Relaxed structures: amorphous SiO2/HfO2 with an oxide layer of 75% Ac and 25% Ti

Each slab has the added oxide between SiO2 below and HfO2 above. Learned potentials melted, quenched and relaxed it. DFT then relaxed only its middle, for up to 12 steps.

A slab (Ac6Hf24O109Si24Ti2), relaxed in r2SCAN:
165
Lattice="10.5 0 0 0 10.5 0 0 0 30" pbc="T T F"
O 3.78 10.468 5.322
O 1.109 0.936 5.401
O 9.047 0.356 5.612
O 6.567 9.819 5.581
O 8.426 7.992 5.739
Si 2.573 0.771 6.082
Si 8.095 9.594 6.113
Si 10.237 1.318 6.236
O 10.096 2.97 6.246
O 6.473 6.124 6.238
Si 5.128 10.182 6.246
O 3.135 2.263 6.42
O 8.878 5.301 6.485
Si 7.968 6.648 6.595
O 5.051 3.951 6.765
O 5.435 1.147 6.928
O 4.681 8.892 7.131
Si 4.541 2.48 7.216
Si 9.962 4.317 7.208
Si 5.628 5.337 7.388
O 0.673 5.413 7.488
O 2.347 10.496 7.517
O 8.275 9.634 7.726
O 10.433 0.871 7.79
O 2.32 7.533 7.906
O 4.578 6.407 7.996
Si 3.906 7.888 8.145
O 7.896 7.128 8.164
Si 0.96 6.769 8.382
O 10.276 7.886 8.369
Si 1.273 0.52 8.621
O 6.603 4.826 8.587
O 9.624 3.639 8.655
Si 8.754 8.41 8.678
O 4.354 2.448 8.823
O 2.002 1.715 9.514
O 4.138 8.498 9.634
O 0.955 9.932 9.76
O 1.197 6.183 9.88
Si 3.302 2.556 10.01
Si 8.754 3.223 10.036
O 7.229 2.36 10.137
O 8.404 8.954 10.099
Si 6.787 5.191 10.16
O 2.848 4.079 10.258
O 8.267 4.675 10.579
O 6.559 6.678 10.699
Si 2.207 5.418 10.89
O 9.707 2.397 11.036
O 5.677 4.336 10.99
O 4.422 2.044 11.146
O 3.364 6.528 11.233
Si 3.743 8.099 11.174
Ac 6.976 10.328 11.238
Si 5.928 2.784 11.281
Si 1.083 9.736 11.378
O 2.597 9.14 11.652
O 10.459 8.685 11.8
O 5.154 8.32 12.034
O 0.838 0.651 12.151
O 1.432 4.907 12.213
Si 6.42 7.208 12.234
Si 9.911 1.469 12.423
O 8.734 0.376 12.529
O 9.777 6.338 12.517
O 7.749 8.167 12.467
O 6.522 2.291 12.66
Si 9.398 7.92 12.759
Si 0.647 5.864 13.282
O 6.247 6.257 13.47
O 1.749 7.067 13.562
O 9.913 2.348 13.769
O 9.608 8.239 14.292
O 0.312 5.25 14.716
Ac 7.322 3.174 14.9
Si 2.505 7.249 14.978
O 3.262 8.689 15.134
O 3.483 6.089 15.485
O 6.211 9.461 15.535
O 5.565 1.917 15.745
Ac 5.803 6.954 15.77
O 0.628 10.343 15.811
Ac 0.367 2.282 16.039
Ac 8.67 9.501 15.961
O 1.33 7.543 16.144
O 6.125 4.682 16.265
Ti 2.027 9.507 16.36
O 1.734 4.126 16.639
Hf 5.361 0.282 16.692
O 3.228 0.393 16.697
O 8.594 1.323 16.706
O 9.393 4.309 16.717
Hf 0.577 5.645 16.693
O 8.001 7.471 17.219
Ac 4.004 4.063 17.358
O 6.815 10.295 18.134
O 1.853 9.316 18.318
O 4.812 1.811 18.392
O 2.031 6.144 18.359
O 4.758 6.395 18.351
O 2.153 2.267 18.492
O 9.995 6.047 18.507
O 4.449 9.366 18.477
O 10 2.413 18.591
Hf 8.818 4.173 18.633
O 9.423 9.407 18.592
Hf 8.459 0.9 18.822
Hf 3.115 0.615 18.869
Ti 8.523 7.423 18.901
Hf 3.188 7.688 18.942
O 7.394 2.79 18.972
O 7.558 5.642 19.251
O 7.025 7.933 19.94
Hf 5.804 6.108 20.037
Hf 5.889 9.58 19.974
Hf 5.794 2.296 20.078
Hf 0.861 2.483 20.094
Hf 0.828 5.889 20.122
Hf 0.424 9.413 20.053
O 1.736 0.535 20.332
O 1.844 4.215 20.345
O 5.031 4.207 20.279
O 7.061 0.688 20.422
O 1.811 7.739 20.394
O 9.747 0.662 20.508
O 9.785 4.232 20.467
O 9.752 7.662 20.519
O 4.447 0.646 20.55
O 4.505 7.72 20.552
O 0.41 2.443 22.183
O 5.663 2.443 22.189
O 0.413 5.939 22.181
O 5.662 5.945 22.19
O 0.412 9.44 22.183
O 5.665 9.44 22.188
O 3.137 2.446 22.385
O 8.383 2.444 22.377
O 3.135 5.947 22.384
O 8.385 5.947 22.376
O 3.135 9.448 22.385
O 8.387 9.444 22.377
Hf 4.251 0.696 22.677
Hf 9.5 0.696 22.665
Hf 4.251 4.198 22.674
Hf 9.499 4.195 22.663
Hf 4.249 7.698 22.675
Hf 9.501 7.695 22.664
Hf 1.664 2.445 23.77
Hf 6.917 2.443 23.771
Hf 1.663 5.943 23.77
Hf 6.918 5.945 23.771
Hf 1.662 9.444 23.771
Hf 6.919 9.442 23.771
O 0.371 0.695 24.138
O 5.625 0.694 24.146
O 0.37 4.196 24.137
O 5.623 4.197 24.146
O 0.369 7.695 24.138
O 5.623 7.7 24.145
O 2.81 0.696 24.2
O 8.066 0.694 24.193
O 2.811 4.195 24.197
O 8.064 4.195 24.19
O 2.809 7.695 24.198
O 8.066 7.693 24.194

A slab (Ac6Hf24O109Si24Ti2), relaxed in r2SCAN:
165
Lattice="10.5 0 0 0 10.5 0 0 0 30" pbc="T T F"
O 0.8 4.905 5.417
O 2.121 7.28 5.401
O 3.674 9.359 5.706
O 4.831 1.484 5.811
O 0.813 2.128 5.763
O 10.127 7.461 5.772
O 3.021 3.514 5.878
Si 0.868 6.426 5.985
O 6.137 9.443 6.042
Si 1.425 3.586 6.166
O 0.05 10.174 6.175
Si 4.831 10.38 6.285
Si 3.241 7.932 6.373
Si 4.372 2.923 6.566
O 5.405 4.219 6.551
O 4.287 6.705 6.558
Si 9.913 8.779 6.726
O 6.742 6.724 6.794
Si 0.687 0.964 6.912
Si 6.857 8.357 7.038
O 8.355 8.876 6.956
Si 5.452 5.758 7.164
O 1.055 6.288 7.604
O 2.126 0.716 7.655
O 1.073 3.748 7.741
O 2.691 8.242 7.891
O 4.603 10.493 7.877
O 10.264 1.556 8.136
O 4.023 2.496 8.11
O 0.096 8.623 8.188
Si 3.498 0.993 8.507
Si 1.317 7.613 8.493
O 6.269 8.581 8.524
O 5.309 5.519 8.771
Si 0.381 2.865 8.895
O 9.594 3.337 9.815
O 1.505 3.036 10.015
O 1.834 7.23 9.995
Si 5.9 9.095 10.005
O 3.394 1.271 10.106
O 6.038 2.988 10.087
Si 5.269 4.455 10.056
O 6.019 0.199 10.223
O 3.731 4.081 10.311
O 4.346 8.631 10.461
O 1.797 9.671 10.613
Si 2.911 2.739 10.738
O 10.478 1.087 10.787
Si 2.739 8.373 10.822
O 9.656 9.183 10.9
Si 6.362 1.645 10.994
O 7.05 8.459 11.028
O 7.97 1.591 11.148
Si 9.421 2.279 11.123
O 9.214 6.596 11.131
O 5.799 5.319 11.318
Si 8.65 8.048 11.43
Si 0.388 10.142 11.388
Ac 0.414 5.094 12.02
O 2.641 2.799 12.283
O 2.589 7.777 12.331
O 5.66 1.481 12.44
O 9.865 3.095 12.41
Si 6.239 5.05 12.855
O 0.671 10.213 12.937
O 7.03 3.668 13.073
O 8.597 8.28 13.096
O 7.177 6.265 13.28
Ac 6.197 9.698 13.434
O 4.804 7.521 13.723
Si 3.34 8.249 13.713
O 3.65 9.812 13.821
O 5.026 4.923 13.94
O 9.734 5.843 13.989
Si 8.504 6.872 13.96
Ac 2.049 1.32 14.065
Ti 6.212 2.558 14.362
O 7.301 1.062 14.617
O 2.739 7.491 15.028
O 1.015 3.491 15.065
Ti 4.321 6.187 15.123
O 4.525 2.032 15.154
O 8.141 7.144 15.501
O 6.492 9.444 15.835
O 6.752 3.282 15.916
O 3.176 4.986 15.902
O 1.512 0.045 16.108
Ac 9.063 4.37 16.228
Si 1.865 4.085 16.279
O 5.231 6.951 16.501
Hf 7.666 0.556 16.565
O 9.295 1.941 16.667
O 9.238 9.78 16.761
Hf 6.979 7.827 16.94
Hf 4.612 2.421 17.11
O 0.847 4.919 17.246
O 2.546 2.926 17.281
Ac 2.886 8.836 17.256
Hf 0.078 0.513 17.352
O 6.198 1.24 17.801
O 7.899 6.271 17.956
O 3.842 0.687 18.194
O 5.172 3.999 18.171
O 7.227 9.418 18.329
O 1.411 10.164 18.71
O 9.062 0.804 19.109
O 4.942 8.428 19.095
O 9.191 4.168 19.175
O 2.163 7.378 19.16
O 9.726 7.865 19.335
Hf 5.558 10.387 19.262
Ac 1.906 4.563 19.438
Hf 8.642 6.095 19.735
Hf 2.447 1.095 19.751
O 0.741 2.306 19.92
O 3.667 2.718 20.048
Hf 8.628 9.478 19.977
Hf 5.444 3.737 20.082
Hf 9.046 2.504 20.17
O 7.051 2.587 20.237
O 7.377 7.7 20.42
Hf 5.492 7.175 20.545
Hf 0.913 7.943 20.451
O 6.808 5.349 20.603
O 4.104 5.514 20.565
O 0.145 5.956 20.696
O 3.766 10.416 20.686
O 6.954 10.38 20.727
O 0.038 9.853 20.798
O 1.868 3.729 22.283
O 5.365 3.731 22.285
O 8.867 3.726 22.287
O 1.867 8.977 22.299
O 5.366 8.979 22.299
O 8.866 8.975 22.297
O 1.868 1.003 22.486
O 5.37 1.004 22.488
O 8.868 0.998 22.491
O 1.867 6.255 22.484
O 5.373 6.255 22.489
O 8.87 6.253 22.485
Hf 0.118 5.141 22.769
Hf 3.619 5.143 22.769
Hf 7.12 5.141 22.772
Hf 0.119 10.389 22.782
Hf 3.618 10.391 22.782
Hf 7.117 10.389 22.784
Hf 1.869 2.48 23.868
Hf 5.369 2.479 23.869
Hf 8.869 2.475 23.871
Hf 1.869 7.722 23.878
Hf 5.37 7.724 23.88
Hf 8.87 7.721 23.878
O 0.121 3.77 24.24
O 3.615 3.771 24.24
O 7.114 3.768 24.242
O 0.119 1.331 24.301
O 3.619 1.332 24.299
O 7.119 1.33 24.304
O 0.118 6.575 24.3
O 3.618 6.576 24.298
O 7.124 6.575 24.302
O 0.119 9.017 24.254
O 3.617 9.017 24.254
O 7.114 9.015 24.256

A slab (Ac6Hf24O109Si24Ti2), relaxed in r2SCAN:
165
Lattice="10.5 0 0 0 10.5 0 0 0 30" pbc="T T F"
O 8.537 1.519 5.415
O 7.318 6.586 5.517
O 7.627 9.33 5.452
O 9.685 7.836 5.647
O 8.149 4.062 5.69
O 0.241 3.421 5.758
O 1.026 5.926 5.921
Si 7.677 0.293 6.146
Si 9.214 2.897 6.074
O 5.529 4.662 6.062
Si 8.112 7.9 6.082
O 2.837 4.144 6.309
Si 7.079 5.138 6.252
Si 0.442 7.311 6.5
O 6.146 0.677 6.58
Si 1.261 4.443 6.559
O 1.574 8.473 6.766
Si 4.309 4.074 6.988
O 4.557 2.524 7.3
O 8.451 0.153 7.564
O 9.367 2.627 7.672
O 7.882 7.853 7.703
O 7.405 5.312 7.844
Si 5.653 1.527 7.899
O 10.353 6.924 7.951
O 3.285 7.091 8.064
Si 2.449 8.462 8.149
O 0.984 4.418 8.179
Si 8.473 1.536 8.432
O 4.376 4.827 8.422
O 7.002 2.208 8.502
O 3.362 9.729 8.497
Si 7.291 6.694 8.692
O 5.745 7.101 8.84
O 5.49 0.36 8.998
Si 4.351 6.326 8.998
O 1.433 8.364 9.434
Si 0.272 7.251 9.525
Si 4.121 10.461 9.75
Si 0.85 4.359 9.774
O 8.942 1.359 9.954
O 3.687 1.543 10.022
O 0.819 5.918 10.241
O 7.867 6.403 10.159
O 10.015 3.694 10.32
O 2.145 3.615 10.378
O 4.087 6.103 10.563
O 9.768 7.94 10.657
O 1.311 1.064 10.87
Si 2.462 2.111 10.938
Si 9.067 2.595 11.048
O 4.103 9.501 10.998
Ac 5.453 3.885 11.238
Si 8.329 7.462 11.309
O 7.313 8.717 11.336
O 7.699 3.372 11.461
O 6.681 0.854 12.173
O 3.312 2.561 12.289
O 9.591 1.942 12.404
Ac 0.351 10.14 12.447
Ac 4.12 7.646 12.471
Si 7.151 9.878 12.515
O 5.997 5.87 12.753
O 8.438 6.769 12.773
O 8.532 9.908 13.35
O 5.888 9.234 13.428
O 5.372 3.151 13.608
O 2.252 8.808 13.63
O 1.318 1.305 13.685
Si 7.273 6.047 13.715
Si 3.99 2.357 13.762
Ac 7.784 2.162 13.92
O 4.272 0.809 14.106
O 7.856 4.712 14.472
Si 5.263 10.171 14.676
O 2.972 6.582 14.844
O 2.928 2.984 14.905
Si 1.518 2.037 15.033
O 6.91 6.827 15.145
Ti 2.609 8.28 15.323
O 6.603 0.186 15.443
O 4.404 9.058 15.473
O 0.262 2.905 15.628
O 0.858 8.779 16.044
O 1.877 0.938 16.174
O 5.565 4.091 16.39
Hf 7.381 5.154 16.471
O 8.085 3.185 16.833
Ac 3.191 5.192 16.819
Ac 7.238 8.608 16.805
O 4.697 1.095 16.974
O 9.793 0.314 17.084
O 8.772 6.417 17.231
O 3.142 7.606 17.244
Hf 9.871 2.299 17.337
Ti 5.678 2.536 17.335
Si 0.412 9.603 17.326
Hf 2.868 1.263 17.825
O 6.139 6.271 17.986
O 1.284 2.627 18.172
O 4.058 3.053 18.248
O 1.669 10.085 18.329
O 10.212 8.673 18.504
O 5.582 9.251 18.566
O 0.905 5.85 18.729
Hf 4.059 7.846 18.916
O 6.432 2.458 19.039
Hf 9.526 6.648 19.096
O 3.782 5.91 19.288
O 9.49 2.539 19.36
O 7.798 7.872 19.62
O 8.243 5.221 19.774
O 2.868 1.303 19.89
Hf 6.457 5.975 19.995
O 8.055 0.353 20.194
Hf 1.088 2.531 20.241
Hf 4.446 2.58 20.223
O 2.576 8.085 20.191
Hf 0.984 9.293 20.203
Hf 6.645 9.439 20.271
Hf 7.84 2.216 20.409
Hf 1.993 5.715 20.362
O 2.787 3.822 20.495
O 5.436 7.697 20.732
O 0.355 0.655 20.797
O 5.431 0.779 20.807
O 5.579 4.23 20.778
O 0.067 7.579 20.784
O 0.356 4.308 20.858
O 1.497 2.438 22.417
O 6.745 2.443 22.396
O 1.496 5.943 22.42
O 6.743 5.947 22.399
O 1.497 9.445 22.418
O 6.742 9.454 22.395
O 4.215 2.445 22.6
O 9.47 2.44 22.604
O 4.213 5.947 22.596
O 9.47 5.944 22.607
O 4.213 9.446 22.598
O 9.469 9.443 22.602
Hf 0.087 0.692 22.899
Hf 5.332 0.696 22.879
Hf 0.085 4.191 22.901
Hf 5.331 4.196 22.88
Hf 0.086 7.694 22.901
Hf 5.33 7.698 22.877
Hf 2.752 2.442 23.999
Hf 7.993 2.441 23.985
Hf 2.752 5.944 23.999
Hf 7.993 5.944 23.986
Hf 2.752 9.444 24
Hf 7.993 9.445 23.983
O 6.7 7.703 24.349
O 1.456 0.696 24.376
O 3.901 0.693 24.416
O 6.7 0.701 24.355
O 9.143 0.691 24.418
O 1.455 4.193 24.376
O 3.899 4.196 24.414
O 6.699 4.198 24.353
O 9.139 4.191 24.417
O 1.456 7.695 24.376
O 3.9 7.694 24.415
O 9.14 7.695 24.419

A slab (Ac6Hf24O109Si24Ti2), relaxed in r2SCAN:
165
Lattice="10.5 0 0 0 10.5 0 0 0 30" pbc="T T F"
O 0.289 7.352 5.425
O 8.168 8.371 5.424
O 7.539 0.433 5.584
O 8.546 5.795 5.633
O 2.95 8.216 5.63
O 5.524 9.154 5.555
O 7.878 3.098 5.959
Si 9.219 7.242 5.958
Si 7.068 9.426 6.026
O 3.415 0.221 6.286
O 10.325 4.081 6.33
Si 4.06 9.236 6.285
O 9.895 1.526 6.353
Si 1.636 7.568 6.352
Si 8.265 1.59 6.461
O 1.94 2.366 6.479
Si 8.732 4.411 6.452
Si 0.412 2.685 6.895
O 2.099 6.208 7.125
Si 2.875 1.327 7.33
O 1.203 8.597 7.542
O 9.375 7.399 7.576
O 7.112 9.356 7.657
O 4.313 8.902 7.836
O 7.849 1.303 8.04
O 4.19 2.051 7.976
O 8.316 4.594 7.996
Si 10.303 8.498 8.339
O 9.588 9.929 8.289
O 1.874 0.763 8.52
O 0.317 2.795 8.524
O 5.764 4.244 8.525
O 3.12 4.274 8.55
Si 2.657 5.803 8.599
Si 8.041 10.284 8.625
Si 4.426 3.384 8.878
O 3.954 6.67 9.055
Si 7.183 4.767 9.167
Si 4.177 8.231 9.306
Si 0.77 1.514 9.388
O 7.05 6.302 9.659
O 1.569 6.136 9.752
O 0.065 8.242 9.895
O 2.719 8.586 9.973
O 5.506 8.348 10.22
O 7.723 10.222 10.188
O 4.397 2.881 10.387
O 7.571 3.864 10.434
Si 1.462 7.62 10.448
O 0.419 1.099 10.811
Si 6.407 7.114 10.942
Si 7.313 0.273 11.685
O 5.709 0.275 11.835
O 5.396 6.278 11.835
O 7.889 1.759 11.853
O 7.649 7.641 11.871
Si 4.387 3.134 11.975
Si 7.453 3.33 11.965
O 1.378 7.612 12.02
O 3.257 4.179 12.442
O 3.322 9.658 12.395
O 5.889 3.368 12.469
O 3.747 1.779 12.672
Si 4.403 0.248 12.798
O 8.006 9.915 12.867
Ac 0.874 10.033 12.859
O 8.354 4.048 13.042
Ac 3.436 6.772 13.034
Si 8.174 8.309 13.298
Ti 2.226 3.152 13.836
O 9.745 8.306 13.76
O 0.96 1.877 13.873
O 4.811 0.098 14.368
O 1.202 4.516 14.434
O 7.415 7.713 14.595
O 2.298 9.87 14.883
Ac 9.454 3.439 15.012
O 3.769 5.509 14.995
O 4.35 8.083 14.998
Si 3.864 9.579 15.245
O 2.959 2.895 15.444
O 9.713 1.032 15.899
Ac 5.831 6.347 15.942
Hf 2.384 4.869 16.258
Ac 9.755 7.658 16.261
O 7.969 4.978 16.379
Ac 1.654 1.107 16.537
O 1.158 6.358 16.474
O 3.989 9.988 16.835
Si 8.752 0.964 17.185
O 0.69 3.585 17.164
O 0.726 9.261 17.224
O 8.018 2.408 17.281
O 7.855 10.112 17.298
O 4.251 4.858 17.424
Hf 7.707 4.314 18.246
O 6.524 5.997 18.451
O 9.756 0.759 18.578
O 3.077 2.684 18.556
O 9.419 5.732 18.642
Hf 4.111 9.763 18.78
O 2.286 0.305 18.869
O 5.801 0.498 18.88
O 9.24 8.538 18.939
Ti 4.065 4.12 19.015
Hf 0.38 4.325 18.979
O 2.251 5.197 18.956
O 5.643 8.429 19.082
Hf 0.708 9.417 19.134
O 5.993 3.434 19.19
Hf 7.384 9.579 19.197
O 2.791 8.28 19.29
O 9.007 3.356 19.55
Hf 6.096 6.718 20.244
Hf 2.506 1.705 20.34
O 0.829 2.806 20.287
Hf 2.268 6.664 20.332
Hf 9.296 6.946 20.321
Hf 9.597 1.678 20.381
Hf 5.725 1.8 20.364
O 0.616 7.916 20.497
O 4.221 5.793 20.625
O 7.701 0.603 20.659
O 7.569 8.11 20.673
O 0.618 0.292 20.828
O 4.135 0.301 20.76
O 4.085 2.918 20.804
O 0.523 5.5 20.819
O 7.675 5.546 20.821
O 2.399 1.484 22.46
O 5.896 1.481 22.459
O 9.399 1.479 22.458
O 2.392 6.732 22.454
O 5.898 6.73 22.456
O 9.401 6.729 22.456
O 2.397 4.206 22.649
O 5.899 4.204 22.65
O 9.398 4.201 22.645
O 5.898 9.454 22.648
O 9.398 9.454 22.647
O 2.399 9.458 22.651
Hf 0.649 0.074 22.941
Hf 4.149 0.075 22.942
Hf 7.649 0.072 22.941
Hf 0.647 5.324 22.938
Hf 4.148 5.322 22.938
Hf 7.65 5.321 22.939
Hf 2.397 2.739 24.043
Hf 5.898 2.737 24.041
Hf 9.398 2.737 24.041
Hf 2.396 7.987 24.039
Hf 5.897 7.987 24.038
Hf 9.398 7.986 24.039
O 0.648 1.446 24.414
O 4.149 1.447 24.415
O 7.647 1.445 24.41
O 0.647 6.695 24.412
O 4.144 6.697 24.405
O 7.65 6.695 24.408
O 0.646 3.888 24.468
O 4.147 3.888 24.468
O 7.649 3.888 24.468
O 0.647 9.137 24.468
O 4.148 9.137 24.468
O 7.647 9.136 24.467

A slab (Ac6Hf24O109Si24Ti2), relaxed in r2SCAN:
165
Lattice="10.5 0 0 0 10.5 0 0 0 30" pbc="T T F"
O 8.62 4.161 5.453
O 5.714 4.137 5.645
O 0.747 5.16 5.611
O 2.702 7.331 5.738
O 5.277 7.773 5.924
O 3.892 2.138 6.073
Si 7.195 4.681 6.123
O 7.341 6.293 6.062
O 3.81 9.864 6.25
Si 10.064 4.243 6.272
Si 2.022 5.938 6.327
O 3.202 4.806 6.361
Si 4.367 3.67 6.495
Si 3.845 8.242 6.492
O 0.061 2.708 6.621
O 7.486 8.92 6.71
Si 6.628 7.547 6.778
O 9.301 0.423 6.891
Si 3.911 0.792 7.031
Si 8.727 9.537 7.542
O 9.757 8.275 7.624
Si 9.943 1.676 7.746
O 7.202 4.192 7.661
O 9.688 4.899 7.724
O 1.394 6.51 7.71
O 2.667 0.768 8.041
O 5.21 1.019 8.027
O 4.679 3.568 8.085
O 3.847 7.892 8.096
O 6.277 7.185 8.345
Si 0.535 7.675 8.431
Si 8.517 4.153 8.581
O 8.979 2.593 8.697
O 1.433 8.998 8.674
O 0.371 0.977 8.877
Si 5.148 2.332 9.013
O 8.257 10.079 8.992
Si 1.675 0.043 9.078
Si 4.896 7.31 9.203
O 5.094 5.764 9.84
O 0.006 7.004 9.809
O 7.926 4.936 9.868
O 6.165 3.151 10.011
O 4 1.947 10.069
Si 6.334 4.764 10.327
O 4.693 8.328 10.42
O 2.218 0.151 10.607
Si 8.352 10.04 10.621
O 6.915 9.436 11.129
O 9.522 8.974 11.191
Si 3.418 1.057 11.255
Si 9.938 7.393 11.271
O 8.754 0.845 11.393
Si 5.4 9.188 11.585
O 8.561 6.671 11.698
O 4.612 0.093 11.84
O 6.409 5.118 11.937
O 2.973 2.029 12.437
O 0.535 7.114 12.402
O 1.322 4.496 12.615
Si 7.682 5.804 12.714
O 5.291 8.4 12.991
O 8.533 4.614 13.35
Si 1.318 5.989 13.357
Ac 9.557 0.151 13.547
Ti 1.679 2.928 13.457
O 2.846 6.424 13.513
O 7.844 2.006 13.837
O 7.069 6.799 13.859
O 10.306 2.682 14.006
Si 8.766 3.266 14.198
Si 6.398 8.274 14.196
O 7.246 9.635 14.193
O 1.523 0.632 14.307
Ac 5.726 1.172 14.732
Ac 4.496 5.444 14.769
O 0.532 5.88 14.764
O 2.455 3.434 14.915
O 5.745 3.429 15.329
O 5.587 8.035 15.614
Si 2.229 10.438 15.572
O 3.887 10.313 15.713
O 8.665 3.618 15.785
O 1.961 8.839 15.817
O 9.517 0.647 16.021
O 8.703 8.228 16.085
O 6.526 5.665 16.433
Ac 0.47 2.742 16.62
O 3.252 6.467 16.758
Ac 0.505 7.053 16.788
O 1.821 0.785 16.915
Hf 6.945 3.764 16.909
Hf 3.877 8.511 16.918
Ti 8.861 9.835 17.042
O 6.581 1.686 17.171
Hf 7.241 7.278 17.306
O 7.169 9.406 17.742
O 8.848 6.063 17.781
O 2.357 3.825 18.09
O 5.17 7.254 18.22
O 9.968 8.969 18.183
O 5.328 4.319 18.373
O 2.28 8.522 18.436
O 4.727 9.714 18.427
O 8.524 3.602 18.561
Hf 3.73 5.632 18.561
Hf 6.388 0.571 18.822
O 8.671 0.547 19.067
Ac 2.424 0.528 19.224
O 1.658 5.912 19.212
O 4.633 1.633 19.409
O 0.526 2.244 19.401
O 7.477 7.343 19.506
Hf 8.696 5.671 19.722
Hf 1.59 3.953 19.898
Hf 8.971 2.39 20.013
Hf 5.128 8.355 20.015
Hf 8.93 8.972 19.957
Hf 5.433 3.295 20.113
O 10.104 7.172 20.137
O 6.989 1.987 20.237
O 3.687 6.899 20.243
Hf 1.688 7.753 20.184
O 3.552 4.239 20.498
O 6.841 9.645 20.503
O 10.206 4.42 20.561
O 7.085 4.64 20.595
O 0.257 9.639 20.613
O 3.483 9.428 20.671
O 1.766 3.14 22.201
O 5.264 3.145 22.198
O 8.773 3.14 22.2
O 1.769 8.389 22.208
O 5.268 8.393 22.206
O 8.777 8.388 22.209
O 1.764 0.417 22.404
O 5.266 0.419 22.398
O 8.769 0.415 22.402
O 1.767 5.667 22.401
O 5.269 5.671 22.393
O 8.769 5.668 22.398
Hf 0.018 4.555 22.686
Hf 3.518 4.557 22.682
Hf 7.018 4.558 22.681
Hf 0.018 9.803 22.695
Hf 3.515 9.805 22.691
Hf 7.016 9.806 22.69
Hf 1.765 1.894 23.788
Hf 5.265 1.895 23.782
Hf 8.767 1.892 23.787
Hf 1.768 7.14 23.793
Hf 5.27 7.141 23.788
Hf 8.771 7.139 23.792
O 0.015 0.747 24.216
O 3.516 0.749 24.213
O 7.014 0.748 24.211
O 0.016 3.188 24.162
O 3.515 3.19 24.157
O 7.014 3.188 24.152
O 0.017 5.993 24.214
O 3.522 5.994 24.21
O 7.018 5.995 24.209
O 0.021 8.435 24.171
O 3.517 8.437 24.165
O 7.019 8.437 24.162
